Relaxed crystal structures

PbSe (R3m), relaxed in r2SCAN+rVV10:
{"group": "R3m", "cell": {"a": 12.611, "c": 4.238}, "sites": [["Pb", "9b", 0.9019, 0.0981, 0.48], ["Se", "9b", 0.1091, 0.8909, 0.021]]}

PbSe (R-3), relaxed in r2SCAN+rVV10:
{"group": "R-3", "cell": {"a": 11.095, "c": 10.606}, "sites": [["Pb", "18f", 0.1831, 0.9551, 0.6642], ["Se", "18f", 0.2184, 0.9589, 0.1459]]}

PbSe (P63/mmc), relaxed in r2SCAN+rVV10:
{"group": "P6_3/mmc", "cell": {"a": 4.196, "c": 7.605}, "sites": [["Se", "2a", 0, 0, 0], ["Pb", "2c", "1/3", "2/3", 0.25]]}

PbSe (R-3c), relaxed in r2SCAN+rVV10:
{"group": "R-3c", "cell": {"a": 14.362, "c": 6.145}, "sites": [["Pb", "18e", 0.2064, 0, 0.25], ["Se", "18e", 0.8102, 0, 0.25]]}
